Relaxed structures: P63/mmc Ta3AlC2(0001) on Pmmn Ag3Sn(100)

4 cells of Ta3AlC2(0001) on 1 of Ag3Sn(100), with [1-100] along [001]; the film is strained by −2.3% and −3.2% in the plane and +2.2% along its normal. The learned potential PET-MAD placed the film on the substrate, for up to three pairs of terminations. DFT then relaxed up to 6 Å on each side of the interface, with the rest of the substrate held and the rest of the film rigid, and the same atoms of each slab alone.

The interface (15 Ag, 8 Al, 16 C, 5 Sn and 24 Ta atoms), relaxed in r2SCAN+rVV10:
68
Lattice="5.1652 0 0 0 6.0215 0 0 0 43.2" pbc="T T F"
Sn 0.898 0.003 6.933
Ag 3.447 1.488 7.189
Ag 0.903 3.01 7.174
Ag 3.447 4.535 7.19
Ag 4.311 0.001 9.537
Ag 1.71 1.463 9.53
Sn 4.273 3.013 9.549
Ag 1.707 4.561 9.53
Sn 0.869 0 11.938
Ag 3.425 1.506 11.938
Ag 0.894 3.011 11.938
Ag 3.425 4.516 11.938
Ag 4.272 0.001 14.333
Ag 1.719 1.489 14.334
Sn 4.262 3.012 14.334
Ag 1.719 4.535 14.334
Sn 0.818 0.002 16.746
Ag 3.428 1.53 16.714
Ag 0.904 3.013 16.718
Ag 3.427 4.496 16.714
Ta 4.243 0.003 19.154
Ta 1.682 1.519 19.155
Ta 4.254 3.013 19.164
Ta 1.682 4.508 19.155
C 2.527 0.003 20.426
C 5.119 1.505 20.42
C 2.543 3.013 20.428
C 5.119 4.521 20.42
Ta 0.81 0.003 21.749
Ta 0.811 3.013 21.75
Ta 3.394 1.508 21.752
Ta 3.394 4.519 21.752
C 4.251 0.003 23.092
C 1.669 1.508 23.093
C 4.252 3.013 23.093
C 1.669 4.519 23.093
Ta 2.53 0.003 24.396
Ta 5.112 1.508 24.396
Ta 2.53 3.014 24.396
Ta 5.112 4.519 24.396
Al 3.382 1.505 26.65
Al 0.799 3.01 26.65
Al 3.382 4.515 26.65
Al 0.799 6.021 26.65
Ta 2.528 0.001 28.902
Ta 5.111 1.506 28.902
Ta 2.528 3.012 28.902
Ta 5.111 4.517 28.902
C 4.255 0.001 30.214
C 1.673 1.506 30.214
C 4.255 3.012 30.214
C 1.673 4.517 30.214
Ta 0.815 0.001 31.544
Ta 3.398 1.507 31.544
Ta 0.815 3.012 31.544
Ta 3.398 4.517 31.544
C 2.542 0 32.874
C 5.124 1.506 32.874
C 2.542 3.011 32.874
C 5.124 4.517 32.874
Ta 4.269 0.001 34.166
Ta 1.687 1.507 34.166
Ta 4.269 3.012 34.166
Ta 1.687 4.517 34.166
Al 3.404 1.5 36.393
Al 0.822 3.005 36.393
Al 3.404 4.511 36.393
Al 0.822 6.016 36.393

The strained slab of P63/mmc Ta3AlC2(0001) alone (8 Al, 16 C and 24 Ta atoms), relaxed in r2SCAN+rVV10:
48
Lattice="5.1652 0 0 0 6.0215 0 0 0 30.72" pbc="T T F"
Ta 4.271 0.009 6.758
Ta 1.689 1.514 6.758
Ta 4.271 3.02 6.758
Ta 1.689 4.525 6.758
C 2.546 0.008 8.015
C 5.129 1.514 8.015
C 2.546 3.019 8.015
C 5.129 4.524 8.015
Ta 0.822 0.008 9.338
Ta 3.404 1.513 9.338
Ta 0.822 3.018 9.338
Ta 3.404 4.524 9.338
C 4.261 0.008 10.685
C 1.678 1.514 10.685
C 4.261 3.019 10.685
C 1.678 4.524 10.685
Ta 2.536 0.009 11.995
Ta 5.119 1.514 11.995
Ta 2.536 3.019 11.995
Ta 5.119 4.525 11.995
Al 0.806 0.005 14.249
Al 3.388 1.51 14.249
Al 0.806 3.016 14.249
Al 3.388 4.521 14.249
Ta 2.535 0.007 16.5
Ta 5.117 1.512 16.5
Ta 2.535 3.018 16.5
Ta 5.117 4.523 16.5
C 4.262 0.007 17.813
C 1.679 1.512 17.813
C 4.262 3.018 17.813
C 1.679 4.523 17.813
Ta 0.822 0.007 19.143
Ta 3.404 1.512 19.143
Ta 0.822 3.018 19.143
Ta 3.404 4.523 19.143
C 2.548 0.006 20.473
C 5.131 1.512 20.473
C 2.548 3.017 20.473
C 5.131 4.522 20.473
Ta 4.276 0.007 21.765
Ta 1.693 1.512 21.765
Ta 4.276 3.018 21.765
Ta 1.693 4.523 21.765
Al 0.828 0 23.992
Al 3.411 1.506 23.992
Al 0.828 3.011 23.992
Al 3.411 4.516 23.992

The interface (15 Ag, 8 Al, 16 C, 5 Sn and 24 Ta atoms), relaxed in r2SCAN+rVV10:
68
Lattice="5.1652 0 0 0 6.0215 0 0 0 43.2" pbc="T T F"
Sn 0.898 0.003 6.987
Ag 3.447 1.488 7.243
Ag 0.903 3.01 7.229
Ag 3.447 4.535 7.244
Ag 4.311 0.001 9.592
Ag 1.71 1.463 9.584
Sn 4.273 3.013 9.604
Ag 1.707 4.561 9.584
Sn 0.869 0 11.993
Ag 3.425 1.506 11.993
Ag 0.894 3.011 11.993
Ag 3.425 4.516 11.993
Ag 1.739 1.528 14.376
Sn 4.259 3.01 14.386
Ag 1.738 4.492 14.376
Ag 4.226 6.02 14.381
Sn 0.826 6.019 16.648
Ag 3.396 1.528 16.876
Ag 0.834 3.009 16.876
Ag 3.396 4.488 16.876
Al 5.107 1.521 19.03
Al 2.54 3.008 19.012
Al 5.107 4.493 19.03
Al 2.551 6.018 19.032
Ta 3.387 1.506 21.243
Ta 0.807 3.007 21.24
Ta 3.387 4.509 21.244
Ta 0.804 6.018 21.226
C 1.662 1.5 22.535
C 4.246 3.007 22.541
C 1.662 4.514 22.535
C 4.245 6.018 22.533
Ta 5.104 1.5 23.865
Ta 2.52 3.007 23.87
Ta 5.104 4.514 23.865
Ta 2.519 6.018 23.865
C 3.377 1.502 25.188
C 0.794 3.007 25.188
C 3.377 4.513 25.188
C 0.794 6.018 25.188
Ta 1.651 1.502 26.5
Ta 4.233 3.007 26.5
Ta 1.651 4.513 26.5
Ta 4.233 6.018 26.5
Al 5.092 1.502 28.752
Al 2.509 3.007 28.752
Al 5.092 4.513 28.752
Al 2.509 6.018 28.752
Ta 1.651 1.504 31.003
Ta 4.233 3.009 31.003
Ta 1.651 4.515 31.003
Ta 4.233 6.02 31.003
C 3.38 1.503 32.309
C 0.797 3.009 32.309
C 3.38 4.514 32.309
C 0.797 6.019 32.309
Ta 2.527 0 33.662
Ta 5.11 1.505 33.662
Ta 2.527 3.011 33.662
Ta 5.11 4.516 33.662
C 4.248 0 34.981
C 1.665 1.506 34.981
C 4.248 3.011 34.981
C 1.665 4.517 34.981
Ta 0.805 0.002 36.269
Ta 3.388 1.508 36.269
Ta 0.805 3.013 36.269
Ta 3.388 4.518 36.269

The strained slab of P63/mmc Ta3AlC2(0001) alone (8 Al, 16 C and 24 Ta atoms), relaxed in r2SCAN+rVV10:
48
Lattice="5.1652 0 0 0 6.0215 0 0 0 30.72" pbc="T T F"
Al 5.102 1.499 6.711
Al 2.519 3.005 6.711
Al 5.102 4.51 6.711
Al 2.519 6.015 6.711
Ta 3.378 1.5 8.962
Ta 0.795 3.006 8.962
Ta 3.378 4.511 8.962
Ta 0.795 6.016 8.962
C 1.653 1.5 10.257
C 4.236 3.006 10.257
C 1.653 4.511 10.257
C 4.236 6.016 10.257
Ta 5.095 1.5 11.592
Ta 2.513 3.006 11.592
Ta 5.095 4.511 11.592
Ta 2.513 6.016 11.592
C 3.368 1.5 12.91
C 0.785 3.006 12.91
C 3.368 4.511 12.91
C 0.785 6.016 12.91
Ta 1.641 1.5 14.223
Ta 4.224 3.006 14.223
Ta 1.641 4.511 14.223
Ta 4.224 6.016 14.223
Al 5.083 1.5 16.474
Al 2.5 3.006 16.474
Al 5.083 4.511 16.474
Al 2.5 6.016 16.474
Ta 1.642 1.502 18.725
Ta 4.224 3.008 18.725
Ta 1.642 4.513 18.725
Ta 4.224 6.019 18.725
C 3.371 1.502 20.032
C 0.788 3.007 20.032
C 3.371 4.513 20.032
C 0.788 6.018 20.032
Ta 5.101 1.504 21.384
Ta 2.518 3.009 21.384
Ta 5.101 4.514 21.384
Ta 2.518 6.02 21.384
C 1.656 1.504 22.703
C 4.239 3.01 22.703
C 1.656 4.515 22.703
C 4.239 6.021 22.703
Ta 0.796 0.001 23.991
Ta 3.379 1.506 23.991
Ta 0.796 3.012 23.991
Ta 3.379 4.517 23.991
